Relaxed structures from a DFT study of S on C's site at the extrinsic stacking fault on (111) in SiC (F-43m)

They can include metastable forms and reference structures, such as a clean host or a free molecule. Learned potentials proposed many of the starting structures, and made any amorphous part.

A guest at one site (C119SSi120), relaxed in r2SCAN:
240
Lattice="9.2414 -5.3355 0 0 10.671 0 0 0 25.1666" pbc="T T T"
C 7.696 -2.672 1.872
C 3.079 -0.003 1.873
C 6.158 -0.004 1.876
C 9.238 -0.008 1.872
C 1.539 2.664 1.873
C 4.621 2.665 1.872
C 7.699 2.661 1.872
C 3.078 5.331 1.876
C 6.157 5.333 1.872
C 9.238 5.331 1.874
C 1.537 7.997 1.872
C 4.614 8.001 1.872
Si 9.237 -3.558 2.49
Si 4.618 -0.892 2.5
Si 7.697 -0.896 2.498
Si 3.084 1.778 2.491
Si 6.157 1.774 2.498
Si 9.24 1.77 2.491
Si 1.539 4.442 2.5
Si 4.618 4.441 2.498
Si 7.697 4.441 2.492
Si 3.075 7.11 2.498
Si 6.155 7.113 2.491
Si 1.539 9.775 2.49
C 9.24 -3.556 4.382
C 4.618 -0.892 4.39
C 7.699 -0.895 4.39
C 3.089 1.781 4.379
C 6.161 1.775 4.39
C 9.239 1.763 4.379
C 1.539 4.441 4.39
C 4.62 4.444 4.39
C 7.696 4.44 4.382
C 3.077 7.111 4.39
C 6.149 7.116 4.379
C 1.542 9.776 4.382
Si 6.156 -1.778 5.007
Si 1.555 0.895 4.974
Si 4.623 0.884 5.007
Si 7.699 0.883 5.01
Si 9.238 3.537 4.969
Si 0.001 3.559 5.007
Si 3.079 3.558 5.007
Si 6.159 3.553 5.006
Si 1.54 6.217 5.007
Si 4.616 6.222 5.01
Si 7.684 6.228 4.969
Si 3.085 8.889 5.007
C 6.162 -1.78 6.905
C 1.564 0.9 6.878
C 4.623 0.887 6.905
C 7.701 0.886 6.905
C 0.001 3.559 6.908
C 3.082 3.556 6.905
C 6.158 3.553 6.907
C 1.541 6.222 6.905
C 4.62 6.223 6.905
C 7.678 6.236 6.878
C 0 8.863 6.878
C 3.084 8.889 6.908
Si 0.002 -0.002 7.198
Si 7.702 -2.656 7.518
Si 3.093 -0.007 7.514
Si 6.164 -0.001 7.517
Si 1.543 2.678 7.514
Si 4.615 2.662 7.53
Si 7.69 2.656 7.513
Si 0 5.342 7.525
Si 3.083 5.335 7.517
Si 6.147 5.329 7.513
Si 1.553 7.994 7.518
Si 4.629 7.996 7.525
C 4.631 -2.672 9.427
C 7.687 -2.641 9.424
S 0.003 -0.001 9.404
C 3.118 0.002 9.422
C 6.164 0 9.418
C 7.69 2.638 9.421
C 1.563 2.696 9.422
C 4.618 2.664 9.428
C 0.004 5.343 9.427
C 3.084 5.335 9.418
C 6.131 5.338 9.421
C 1.558 7.974 9.424
Si 6.161 -3.554 10.064
Si 1.786 -1.028 10.15
Si 4.656 -0.899 10.061
Si 7.698 -0.858 10.058
Si 3.09 1.782 10.064
Si 6.141 1.756 10.058
Si 0.005 2.058 10.15
Si 4.594 4.437 10.058
Si 1.552 4.478 10.061
Si 0.004 7.109 10.064
Si 3.108 7.092 10.058
Si 7.462 4.306 10.151
C 6.168 -3.557 11.96
C 1.565 -0.898 11.981
C 4.631 -0.889 11.958
C 7.705 -0.883 11.957
C 0.006 1.802 11.981
C 3.084 1.779 11.96
C 6.164 1.776 11.957
C 4.621 4.448 11.957
C 7.688 4.437 11.981
C 1.548 4.452 11.958
C 0.005 7.117 11.96
C 3.089 7.111 11.957
Si 4.625 -2.666 12.59
Si 7.69 -2.653 12.606
Si 0.005 0.001 12.582
Si 3.106 0.009 12.606
Si 6.166 0.001 12.593
Si 7.703 2.648 12.606
Si 1.562 2.683 12.606
Si 4.627 2.669 12.589
Si 0.005 5.336 12.59
Si 3.086 5.337 12.593
Si 6.146 5.344 12.606
Si 1.549 7.983 12.606
C 4.623 -2.668 14.472
C 7.701 -2.666 14.478
C 0.003 0 14.46
C 3.087 0.001 14.479
C 6.164 0 14.475
C 1.546 2.67 14.479
C 4.624 2.668 14.471
C 7.703 2.664 14.479
C 0.003 5.335 14.472
C 3.083 5.335 14.475
C 6.16 5.336 14.479
C 1.544 7.999 14.478
Si 7.702 -4.446 15.109
Si 3.085 -1.78 15.113
Si 6.16 -1.777 15.114
Si 1.544 0.89 15.11
Si 4.627 0.891 15.114
Si 7.704 0.885 15.115
Si 0.002 3.559 15.113
Si 3.087 3.558 15.114
Si 6.161 3.555 15.113
Si 1.543 6.22 15.114
Si 4.62 6.226 15.115
Si 0.003 8.89 15.109
C 6.16 -1.78 16.998
C 1.54 0.887 16.994
C 4.622 0.888 16.998
C 7.702 0.886 16.998
C 0 3.555 16.997
C 3.082 3.555 16.998
C 6.161 3.555 16.996
C 1.54 6.222 16.998
C 4.62 6.224 16.998
C 7.703 6.222 16.993
C 0.001 8.892 16.993
C 3.081 8.891 16.997
Si 7.701 -2.67 17.627
Si 3.081 -0.002 17.627
Si 6.161 -0.002 17.629
Si 1.541 2.666 17.627
Si 4.621 2.666 17.629
Si 7.702 2.666 17.627
Si 0 5.333 17.629
Si 3.081 5.333 17.629
Si 6.161 5.334 17.627
Si 1.54 8.001 17.627
Si 4.621 8.002 17.629
Si 0 10.669 17.627
C 7.7 -2.671 19.505
C 3.079 -0.003 19.505
C 6.159 -0.003 19.507
C 9.24 -0.004 19.507
C 1.539 2.664 19.505
C 4.62 2.665 19.507
C 7.7 2.665 19.505
C 3.079 5.332 19.507
C 6.16 5.333 19.505
C 9.24 5.332 19.505
C 1.538 8 19.505
C 4.619 8 19.507
Si 9.24 -3.56 20.138
Si 4.619 -0.892 20.138
Si 7.7 -0.893 20.139
Si 3.079 1.775 20.138
Si 6.16 1.775 20.139
Si 9.24 1.775 20.138
Si 1.539 4.443 20.138
Si 4.62 4.443 20.139
Si 7.7 4.443 20.137
Si 3.079 7.111 20.139
Si 6.159 7.111 20.138
Si 1.539 9.779 20.138
C 9.239 -3.561 22.016
C 4.618 -0.893 22.017
C 7.698 -0.894 22.017
C 3.078 1.775 22.018
C 6.159 1.775 22.017
C 9.239 1.774 22.018
C 1.538 4.442 22.017
C 4.618 4.443 22.017
C 7.699 4.442 22.017
C 3.077 7.11 22.017
C 6.158 7.11 22.018
C 1.537 9.778 22.016
Si 6.158 -1.782 22.648
Si 9.239 -1.783 22.647
Si 1.538 0.885 22.647
Si 4.618 0.885 22.648
Si 7.699 0.885 22.647
Si 3.078 3.553 22.648
Si 6.159 3.553 22.647
Si 9.238 3.553 22.647
Si 1.537 6.22 22.648
Si 4.618 6.221 22.647
Si 7.698 6.22 22.647
Si 3.078 8.889 22.647
C 6.157 -1.783 24.529
C 9.238 -1.784 24.528
C 1.537 0.885 24.528
C 4.618 0.885 24.529
C 7.698 0.884 24.529
C 3.078 3.553 24.529
C 6.159 3.553 24.528
C 9.238 3.552 24.528
C 1.537 6.219 24.529
C 4.617 6.221 24.529
C 7.698 6.22 24.528
C 3.076 8.889 24.528
Si 7.698 -2.672 25.155
Si 3.077 -0.004 25.155
Si 6.159 -0.004 25.157
Si 9.237 -0.006 25.155
Si 1.537 2.663 25.155
Si 4.62 2.664 25.155
Si 7.698 2.662 25.155
Si 3.078 5.332 25.157
Si 6.156 5.331 25.155
Si 9.239 5.332 25.154
Si 1.537 7.998 25.155
Si 4.615 7.999 25.155

A guest at one site (C119SSi120), relaxed in r2SCAN:
240
Lattice="9.2414 -5.3355 0 0 10.671 0 0 0 25.1666" pbc="T T T"
Si 7.695 -2.663 0.007
Si 6.191 -0.011 0.008
Si 9.232 0.031 0.003
Si 7.671 2.646 0.004
Si 4.627 2.673 0.008
Si 6.125 5.322 0.004
Si 3.085 5.369 0.008
Si 1.54 7.998 0.007
Si 4.641 7.982 0.003
Si 3.325 -0.143 0.1
Si 1.537 2.953 0.1
Si 8.99 5.192 0.101
C 4.625 -2.67 1.889
C 7.7 -2.667 1.886
C 3.095 -0.007 1.918
C 6.166 -0.001 1.889
C 1.54 2.686 1.918
C 4.621 2.669 1.886
C 7.696 2.665 1.889
C -0.001 5.343 1.889
C 3.081 5.343 1.889
C 6.155 5.334 1.889
C 9.226 5.328 1.917
C 1.54 8.004 1.886
Si 9.229 -3.55 2.526
Si 4.65 -0.902 2.544
Si 7.704 -0.885 2.521
Si 3.094 1.787 2.531
Si 6.161 1.774 2.522
Si 9.238 1.783 2.525
Si 7.678 4.434 2.544
Si 1.543 4.479 2.544
Si 4.615 4.451 2.522
Si 3.084 7.116 2.521
Si 6.162 7.111 2.525
Si 1.539 9.77 2.526
C 6.164 -3.555 4.405
C 1.543 -0.887 4.404
C 4.628 -0.89 4.415
C 7.705 -0.887 4.404
C 0.002 1.782 4.404
C 3.083 1.781 4.404
C 6.162 1.78 4.404
C 4.621 4.448 4.404
C 7.697 4.446 4.415
C 1.542 4.455 4.415
C 0.002 7.118 4.405
C 3.083 7.119 4.404
Si 7.701 -4.443 5.034
Si 3.084 -1.777 5.037
Si 6.169 -1.78 5.036
Si 1.543 0.893 5.03
Si 4.624 0.892 5.034
Si 7.704 0.893 5.031
Si 0.002 3.562 5.037
Si 3.083 3.56 5.034
Si 6.158 3.557 5.039
Si 1.541 6.234 5.036
Si 4.624 6.228 5.031
Si 0.001 8.893 5.034
C 7.704 -4.443 6.918
C 3.083 -1.775 6.919
C 6.165 -1.776 6.92
C 1.543 0.892 6.915
C 4.623 0.892 6.918
C 7.704 0.892 6.916
C 0.003 3.56 6.919
C 3.083 3.56 6.918
C 6.162 3.559 6.921
C 1.543 6.23 6.92
C 4.623 6.228 6.916
C 0.003 8.896 6.918
Si 4.623 -2.665 7.542
Si 7.705 -2.665 7.544
Si 0.003 0.003 7.543
Si 3.082 0.003 7.542
Si 6.164 0.003 7.543
Si 1.542 2.671 7.541
Si 4.623 2.671 7.544
Si 7.703 2.671 7.542
Si 0.002 5.339 7.542
Si 3.083 5.339 7.543
Si 6.163 5.338 7.542
Si 1.543 8.008 7.544
C 4.622 -2.665 9.428
C 7.703 -2.665 9.43
C 0.002 0.003 9.429
C 3.082 0.003 9.429
C 6.163 0.003 9.429
C 1.542 2.67 9.429
C 4.622 2.67 9.43
C 7.703 2.671 9.428
C 0.002 5.339 9.428
C 3.082 5.339 9.429
C 6.163 5.339 9.428
C 1.542 8.007 9.43
Si 6.162 -3.554 10.058
Si 1.542 -0.886 10.058
Si 4.622 -0.886 10.057
Si 7.703 -0.886 10.057
Si 0.002 1.781 10.058
Si 3.082 1.781 10.058
Si 6.162 1.781 10.057
Si 1.542 4.449 10.057
Si 4.622 4.449 10.057
Si 7.703 4.449 10.057
Si 0.001 7.117 10.058
Si 3.082 7.117 10.057
C 6.161 -3.555 11.95
C 1.54 -0.887 11.951
C 4.621 -0.887 11.95
C 7.701 -0.887 11.95
C 0 1.781 11.951
C 3.08 1.781 11.951
C 6.161 1.781 11.95
C 1.54 4.448 11.95
C 4.621 4.448 11.95
C 7.701 4.448 11.95
C 0 7.116 11.95
C 3.08 7.116 11.95
Si 4.62 -2.666 12.572
Si 7.701 -2.666 12.572
Si 0 0.002 12.572
Si 3.08 0.002 12.572
Si 6.161 0.002 12.572
Si 1.54 2.67 12.572
Si 4.621 2.67 12.572
Si 7.701 2.669 12.572
Si -0.001 5.338 12.572
Si 3.08 5.337 12.572
Si 6.16 5.338 12.572
Si 1.54 8.005 12.572
C 9.239 -5.335 14.459
C 4.618 -2.667 14.459
C 7.698 -2.667 14.459
C 3.079 0.001 14.459
C 6.159 0.001 14.459
C 9.239 0.001 14.459
C 1.538 2.669 14.459
C 4.619 2.669 14.459
C 7.699 2.668 14.459
C 3.079 5.336 14.459
C 6.159 5.337 14.459
C 1.538 8.003 14.459
Si 7.698 -4.445 15.087
Si 6.157 -1.777 15.088
Si 9.238 -1.777 15.087
Si 1.538 0.89 15.087
Si 4.619 0.89 15.088
Si 7.699 0.89 15.089
Si 3.079 3.558 15.088
Si 6.16 3.558 15.088
Si 9.239 3.557 15.087
Si 1.538 6.224 15.088
Si 4.618 6.225 15.089
Si 3.078 8.892 15.087
C 6.154 -1.778 16.98
C 9.236 -1.779 16.98
C 1.536 0.889 16.981
C 4.618 0.89 16.981
C 7.697 0.889 16.983
C 3.078 3.557 16.981
C 6.159 3.558 16.98
C 9.237 3.555 16.981
C 1.536 6.221 16.98
C 4.617 6.224 16.983
C 7.695 6.225 16.981
C 3.076 8.89 16.98
Si 7.693 -2.666 17.599
Si 3.078 -0.002 17.599
Si 6.156 0 17.606
Si 9.236 -0.001 17.606
Si 1.535 2.669 17.599
Si 4.621 2.67 17.599
Si 7.697 2.667 17.606
Si 3.076 5.334 17.606
Si 6.157 5.335 17.606
Si 9.235 5.334 17.598
Si 1.536 7.998 17.599
Si 4.615 8.003 17.606
C 7.686 -2.664 19.485
C 3.077 -0.003 19.488
C 6.155 -0.001 19.495
C 9.235 -0.003 19.495
C 1.534 2.669 19.488
C 4.625 2.672 19.486
C 7.696 2.666 19.495
C 3.076 5.333 19.495
C 6.156 5.335 19.495
C 9.233 5.332 19.488
C 1.535 7.991 19.485
C 4.614 8.002 19.495
Si 9.221 -3.551 20.085
Si 4.619 -0.892 20.119
Si 7.693 -0.888 20.121
Si 3.09 1.786 20.086
Si 6.159 1.776 20.121
Si 9.234 1.774 20.121
Si 1.536 4.449 20.119
Si 4.616 4.448 20.121
Si 7.694 4.444 20.119
Si 3.077 7.109 20.121
Si 6.152 7.112 20.121
Si 1.534 9.763 20.085
C 9.215 -3.548 21.986
C 4.619 -0.893 22.012
C 7.696 -0.891 22.012
C 3.095 1.788 21.986
C 6.156 1.776 22.012
C 9.235 1.777 22.011
C 1.535 4.449 22.012
C 4.615 4.446 22.012
C 7.692 4.443 22.012
C 3.075 7.112 22.012
C 6.155 7.112 22.011
C 1.534 9.757 21.986
Si 1.536 0.888 22.347
Si 6.162 -1.785 22.642
Si 9.238 -1.765 22.635
Si 4.627 0.881 22.633
Si 7.698 0.889 22.637
Si 9.222 3.546 22.632
Si 3.075 3.569 22.633
Si 6.15 3.552 22.645
Si 1.534 6.231 22.642
Si 4.617 6.225 22.637
Si 7.681 6.216 22.632
Si 3.089 8.885 22.635
C 6.164 -1.783 24.532
C 9.22 -1.752 24.529
S 1.536 0.888 24.535
C 4.651 0.891 24.53
C 7.698 0.889 24.527
C 9.223 3.525 24.529
C 3.096 3.584 24.53
C 6.151 3.553 24.531
C 1.536 6.232 24.532
C 4.618 6.224 24.527
C 7.663 6.226 24.529
C 3.092 8.863 24.529

A guest at one site (C119SSi120), relaxed in r2SCAN:
240
Lattice="9.2414 -5.3355 0 0 10.671 0 0 0 25.1666" pbc="T T T"
C 7.682 -2.642 1.878
C 3.114 0.001 1.878
C 6.16 -0.002 1.876
C 9.24 0.006 1.88
C 7.685 2.635 1.877
C 1.559 2.694 1.878
C 4.613 2.662 1.88
C 3.08 5.334 1.876
C 6.126 5.336 1.877
S 9.239 5.333 1.883
C 1.554 7.972 1.878
C 4.627 7.997 1.88
Si 6.158 -3.554 2.521
Si 4.654 -0.902 2.521
Si 7.694 -0.86 2.517
Si 3.089 1.782 2.521
Si 6.133 1.755 2.517
Si 4.588 4.432 2.517
Si 1.547 4.479 2.521
Si 0.002 7.108 2.521
Si 3.104 7.091 2.517
Si 0 2.062 2.613
Si 7.453 4.301 2.615
Si 1.787 9.638 2.613
C 6.163 -3.557 4.401
C 1.558 -0.897 4.433
C 4.629 -0.892 4.404
C 7.703 -0.883 4.404
C 0.003 1.795 4.433
C 3.083 1.779 4.402
C 6.159 1.775 4.404
C 4.618 4.444 4.404
C 7.689 4.438 4.432
C 1.544 4.452 4.404
C 0.002 7.114 4.401
C 3.088 7.111 4.404
Si 7.692 -4.441 5.04
Si 6.167 -1.776 5.035
Si 1.556 0.897 5.044
Si 4.624 0.883 5.035
Si 7.701 0.892 5.039
Si 3.078 3.56 5.035
Si 1.547 6.226 5.035
Si 4.624 6.221 5.039
Si 0.002 8.88 5.04
Si 3.112 -1.792 5.058
Si 6.14 3.544 5.058
Si 0.005 3.589 5.058
C 7.706 -4.444 6.918
C 3.091 -1.78 6.931
C 6.168 -1.778 6.919
C 1.545 0.891 6.92
C 4.624 0.89 6.92
C 7.706 0.892 6.92
C 0.005 3.565 6.931
C 3.084 3.558 6.92
C 6.16 3.555 6.93
C 1.545 6.229 6.919
C 4.627 6.225 6.92
C 0.005 8.894 6.918
Si 0.006 0.002 7.544
Si 3.087 0.002 7.548
Si 6.167 0.002 7.545
Si 1.546 2.67 7.548
Si 7.705 2.667 7.548
Si 3.086 5.338 7.545
Si 6.163 5.337 7.548
Si 4.631 -2.67 7.551
Si 7.706 -2.665 7.551
Si 4.62 2.666 7.553
Si 0.004 5.344 7.551
Si 1.546 8.003 7.551
C 4.628 -2.667 9.434
C 7.706 -2.666 9.433
C 0.005 0.001 9.43
C 3.085 0.001 9.432
C 6.166 0.001 9.431
C 1.545 2.669 9.432
C 4.624 2.668 9.435
C 7.706 2.67 9.432
C 0.005 5.339 9.434
C 3.085 5.337 9.431
C 6.167 5.337 9.432
C 1.545 8.005 9.433
Si 6.167 -3.556 10.064
Si 1.545 -0.888 10.062
Si 4.626 -0.888 10.063
Si 7.706 -0.887 10.062
Si 0.005 1.78 10.062
Si 3.085 1.78 10.064
Si 6.165 1.78 10.062
Si 1.545 4.448 10.063
Si 4.625 4.447 10.062
Si 7.706 4.448 10.063
Si 0.005 7.117 10.064
Si 3.086 7.115 10.062
C 6.165 -3.556 11.955
C 1.544 -0.888 11.953
C 4.624 -0.888 11.954
C 7.705 -0.888 11.953
C 0.004 1.779 11.953
C 3.084 1.779 11.955
C 6.165 1.779 11.953
C 1.544 4.447 11.954
C 4.624 4.447 11.953
C 7.705 4.447 11.954
C 0.003 7.115 11.955
C 3.084 7.115 11.953
Si 4.624 -2.667 12.577
Si 7.704 -2.667 12.577
Si 0.003 0.001 12.577
Si 3.084 0.001 12.577
Si 6.164 0.001 12.577
Si 1.543 2.668 12.577
Si 4.624 2.668 12.577
Si 7.704 2.668 12.577
Si 0.003 5.336 12.577
Si 3.084 5.336 12.577
Si 6.164 5.336 12.577
Si 1.543 8.004 12.577
C 4.622 -2.668 14.462
C 7.702 -2.668 14.462
C 0.001 -0.001 14.462
C 3.082 -0.001 14.462
C 6.162 -0.001 14.462
C 1.541 2.667 14.462
C 4.622 2.667 14.462
C 7.702 2.667 14.462
C 0.001 5.335 14.462
C 3.082 5.335 14.462
C 6.162 5.335 14.462
C 1.541 8.003 14.462
Si 7.702 -4.447 15.093
Si 3.081 -1.779 15.093
Si 6.161 -1.779 15.093
Si 1.541 0.889 15.093
Si 4.622 0.889 15.093
Si 7.702 0.888 15.093
Si 0.001 3.556 15.093
Si 3.081 3.556 15.093
Si 6.162 3.556 15.093
Si 1.541 6.224 15.093
Si 4.621 6.224 15.093
Si 0.001 8.892 15.093
C 6.159 -1.78 16.985
C 9.24 -1.781 16.984
C 1.539 0.887 16.984
C 4.62 0.888 16.985
C 7.7 0.887 16.985
C 3.08 3.555 16.985
C 6.16 3.555 16.984
C 9.24 3.555 16.984
C 1.539 6.222 16.985
C 4.619 6.223 16.985
C 7.7 6.223 16.984
C 3.078 8.891 16.984
Si 7.699 -2.67 17.607
Si 3.079 -0.002 17.608
Si 6.159 -0.002 17.609
Si 9.24 -0.004 17.608
Si 1.539 2.666 17.608
Si 4.62 2.666 17.608
Si 7.699 2.665 17.607
Si 3.079 5.334 17.609
Si 6.158 5.334 17.607
Si 9.24 5.333 17.607
Si 1.539 8.001 17.607
Si 4.618 8.002 17.608
C 7.696 -2.67 19.493
C 3.078 -0.002 19.494
C 6.158 -0.003 19.497
C 9.238 -0.006 19.493
C 1.538 2.665 19.494
C 4.62 2.666 19.493
C 7.698 2.663 19.494
C 3.077 5.333 19.497
C 6.156 5.334 19.494
C 9.238 5.333 19.494
C 1.537 7.999 19.493
C 4.615 8.002 19.493
Si 9.237 -3.558 20.114
Si 4.617 -0.892 20.122
Si 7.697 -0.893 20.122
Si 3.082 1.778 20.114
Si 6.157 1.775 20.122
Si 9.239 1.771 20.114
Si 1.537 4.443 20.122
Si 4.617 4.443 20.122
Si 7.696 4.442 20.114
Si 3.076 7.111 20.122
Si 6.154 7.114 20.114
Si 1.539 9.777 20.114
C 9.237 -3.558 22.004
C 4.616 -0.892 22.01
C 7.696 -0.894 22.011
C 3.086 1.781 22.001
C 6.158 1.775 22.011
C 9.237 1.764 22.001
C 1.537 4.442 22.01
C 4.617 4.443 22.011
C 7.694 4.441 22.003
C 3.075 7.111 22.011
C 6.147 7.116 22.001
C 1.539 9.776 22.004
Si 6.154 -1.779 22.635
Si 9.239 -1.778 22.634
Si 1.552 0.895 22.601
Si 4.62 0.884 22.635
Si 7.696 0.883 22.636
Si 9.236 3.537 22.599
Si 3.077 3.557 22.635
Si 6.155 3.552 22.633
Si 1.538 6.217 22.635
Si 4.614 6.221 22.636
Si 7.682 6.228 22.599
Si 3.081 8.888 22.634
C 6.158 -1.782 24.527
C 9.239 -1.777 24.528
C 1.557 0.897 24.502
C 4.618 0.885 24.527
C 7.697 0.886 24.526
C 9.237 3.53 24.501
C 3.077 3.555 24.527
C 6.154 3.552 24.527
C 1.537 6.222 24.527
C 4.617 6.221 24.526
C 7.677 6.232 24.501
C 3.081 8.887 24.528
Si 9.239 5.333 24.859
Si 7.7 -2.655 25.149
Si 3.089 -0.01 25.147
Si 1.537 2.678 25.147
Si 7.684 2.655 25.146
Si 6.142 5.325 25.146
Si 1.551 7.994 25.149
Si 6.16 -0.002 25.151
Si 9.237 0.005 25.156
Si 4.612 2.661 25.159
Si 3.08 5.334 25.151
Si 4.624 7.995 25.156
